Relaxed structures: I4/mmm TaNi2(001) on P63/mmc MoS2(0001)

7 cells of TaNi2(001) on 8 of MoS2(0001), with [010] along [11-20]; the film is strained by +1.3% and +0.2% in the plane and −0.4% along its normal. The learned potential PET-MAD placed the film on the substrate, for up to three pairs of terminations. DFT then relaxed up to 6 Å on each side of the interface, with the rest of the substrate held and the rest of the film rigid, and the same atoms of each slab alone.

The interface (32 Mo, 42 Ni, 64 S and 21 Ta atoms), relaxed in r2SCAN+rVV10:
159
Lattice="3.1748 0 0 0 21.9954 0 0 0 48" pbc="T T F"
S 1.586 0.918 7.061
S 3.174 3.667 7.061
S 1.586 6.417 7.061
S 3.174 9.166 7.061
S 1.586 11.916 7.061
S 3.174 14.665 7.061
S 1.586 17.414 7.061
S 3.173 20.164 7.061
Mo 3.173 1.833 8.617
Mo 1.585 4.583 8.617
Mo 3.173 7.332 8.617
Mo 1.585 10.082 8.617
Mo 3.173 12.831 8.617
Mo 1.585 15.58 8.617
Mo 3.173 18.33 8.617
Mo 1.585 21.079 8.617
S 1.585 0.918 10.172
S 3.173 3.668 10.172
S 1.585 6.417 10.172
S 3.173 9.167 10.172
S 1.585 11.916 10.172
S 3.173 14.665 10.172
S 1.585 17.415 10.172
S 3.173 20.164 10.172
S 0 1.833 13.222
S 1.587 4.582 13.222
S 0 7.332 13.222
S 1.587 10.081 13.222
S 0 12.831 13.222
S 1.587 15.58 13.222
S 0 18.329 13.222
S 1.587 21.079 13.222
Mo 1.587 0.916 14.778
Mo 0 3.666 14.778
Mo 1.587 6.415 14.778
Mo 0 9.165 14.778
Mo 1.587 11.914 14.778
Mo 0 14.664 14.778
Mo 1.587 17.413 14.778
Mo 0 20.163 14.778
S 0 1.833 16.334
S 1.587 4.582 16.334
S 0 7.332 16.334
S 1.587 10.081 16.334
S 0 12.831 16.334
S 1.587 15.58 16.334
S 0 18.329 16.334
S 1.587 21.079 16.334
S 1.587 0.916 19.423
S 0 3.666 19.423
S 1.587 6.415 19.423
S 0 9.165 19.423
S 1.587 11.914 19.423
S 0 14.664 19.423
S 1.587 17.413 19.423
S 0 20.163 19.423
Mo 0 1.833 20.979
Mo 1.587 4.582 20.979
Mo 0 7.332 20.979
Mo 1.587 10.081 20.979
Mo 0 12.831 20.979
Mo 1.587 15.58 20.979
Mo 0 18.329 20.979
Mo 1.587 21.079 20.979
S 1.587 0.916 22.535
S 0 3.666 22.535
S 1.587 6.415 22.535
S 0 9.165 22.535
S 1.587 11.914 22.535
S 0 14.664 22.535
S 1.587 17.413 22.535
S 0 20.163 22.535
S 3.173 7.321 25.549
S 0.051 1.869 25.569
S 1.595 4.611 25.564
S 1.593 10.061 25.551
S 0.047 12.797 25.575
S 1.602 15.562 25.575
S 0.066 18.335 25.574
S 1.608 21.112 25.573
Mo 1.645 0.968 27.12
Mo 0.01 3.709 27.117
Mo 1.588 6.443 27.119
Mo 3.171 9.131 27.1
Mo 1.635 11.872 27.124
Mo 0.011 14.629 27.121
Mo 1.657 17.41 27.121
Mo 0.019 20.188 27.119
S 0.094 1.905 28.717
S 1.571 4.639 28.709
S 3.161 7.339 28.746
S 1.585 10.011 28.693
S 0.063 12.777 28.713
S 1.582 15.555 28.685
S 0.103 18.349 28.693
S 1.577 21.133 28.686
Ni 0.821 2.55 30.741
Ni 1.019 5.581 30.676
Ni 1.045 9.106 30.678
Ni 0.8 12.164 30.721
Ni 1.062 15.296 30.77
Ni 0.795 18.363 30.763
Ni 1.057 21.434 30.772
Ta 2.641 7.351 31.868
Ta 2.555 1.047 32.019
Ta 2.504 4.185 32.026
Ta 2.517 10.522 32.026
Ta 2.539 13.666 32.014
Ta 2.529 16.798 32.039
Ta 2.515 19.917 32.036
Ni 0.971 5.829 33.223
Ni 0.977 8.885 33.22
Ni 0.96 2.626 33.286
Ni 0.956 12.091 33.277
Ni 0.947 15.215 33.289
Ni 0.951 18.358 33.298
Ni 0.946 21.492 33.293
Ni 2.556 4.231 34.538
Ni 2.549 7.359 34.513
Ni 2.555 10.482 34.537
Ni 2.542 13.642 34.549
Ni 2.541 1.072 34.552
Ni 2.543 16.783 34.556
Ni 2.543 19.925 34.556
Ta 0.96 2.643 35.86
Ta 0.96 5.785 35.86
Ta 0.96 8.928 35.86
Ta 0.96 12.07 35.86
Ta 0.96 15.212 35.86
Ta 0.96 18.354 35.86
Ta 0.96 21.497 35.86
Ni 2.545 1.073 37.16
Ni 2.545 4.215 37.16
Ni 2.545 7.357 37.16
Ni 2.545 10.5 37.16
Ni 2.545 13.642 37.16
Ni 2.545 16.784 37.16
Ni 2.545 19.926 37.16
Ni 0.957 2.644 38.421
Ni 0.957 5.787 38.421
Ni 0.957 8.929 38.421
Ni 0.957 12.071 38.421
Ni 0.957 15.213 38.421
Ni 0.957 18.355 38.421
Ni 0.957 21.498 38.421
Ta 2.542 1.069 39.763
Ta 2.542 4.211 39.763
Ta 2.542 7.353 39.763
Ta 2.542 10.495 39.763
Ta 2.542 13.638 39.763
Ta 2.542 16.78 39.763
Ta 2.542 19.922 39.763
Ni 0.954 2.642 40.972
Ni 0.954 5.784 40.972
Ni 0.954 8.926 40.972
Ni 0.954 12.068 40.972
Ni 0.954 15.21 40.972
Ni 0.954 18.352 40.972
Ni 0.954 21.495 40.972

The strained slab of I4/mmm TaNi2(001) alone (42 Ni and 21 Ta atoms), relaxed in r2SCAN+rVV10:
63
Lattice="3.1748 0 0 0 21.9954 0 0 0 24" pbc="T T F"
Ni 0.981 2.642 6.893
Ni 0.981 5.783 6.893
Ni 0.981 8.926 6.893
Ni 0.981 12.067 6.893
Ni 0.981 15.21 6.893
Ni 0.981 18.352 6.893
Ni 0.981 21.494 6.893
Ta 2.569 1.07 8.115
Ta 2.569 4.212 8.115
Ta 2.569 7.354 8.115
Ta 2.569 10.497 8.115
Ta 2.569 13.639 8.115
Ta 2.569 16.781 8.115
Ta 2.569 19.923 8.115
Ni 0.981 2.641 9.431
Ni 0.981 5.784 9.431
Ni 0.981 8.925 9.431
Ni 0.981 12.068 9.431
Ni 0.981 15.21 9.431
Ni 0.981 18.352 9.431
Ni 0.981 21.494 9.431
Ni 2.568 1.07 10.697
Ni 2.568 4.212 10.697
Ni 2.568 7.354 10.697
Ni 2.568 10.497 10.697
Ni 2.568 13.639 10.697
Ni 2.568 16.781 10.697
Ni 2.568 19.923 10.697
Ta 0.981 2.641 12.002
Ta 0.981 5.783 12.002
Ta 0.981 8.925 12.002
Ta 0.981 12.068 12.002
Ta 0.981 15.21 12.002
Ta 0.981 18.352 12.002
Ta 0.981 21.494 12.002
Ni 2.566 1.071 13.302
Ni 2.566 4.213 13.302
Ni 2.566 7.355 13.302
Ni 2.566 10.497 13.302
Ni 2.566 13.64 13.302
Ni 2.566 16.782 13.302
Ni 2.566 19.924 13.302
Ni 0.979 2.642 14.563
Ni 0.979 5.784 14.563
Ni 0.979 8.927 14.563
Ni 0.979 12.069 14.563
Ni 0.979 15.211 14.563
Ni 0.979 18.353 14.563
Ni 0.979 21.495 14.563
Ta 2.564 1.067 15.905
Ta 2.564 4.209 15.905
Ta 2.564 7.351 15.905
Ta 2.564 10.493 15.905
Ta 2.564 13.635 15.905
Ta 2.564 16.777 15.905
Ta 2.564 19.92 15.905
Ni 0.975 2.639 17.115
Ni 0.975 5.781 17.115
Ni 0.975 8.924 17.115
Ni 0.975 12.066 17.115
Ni 0.975 15.208 17.115
Ni 0.975 18.35 17.115
Ni 0.975 21.492 17.115
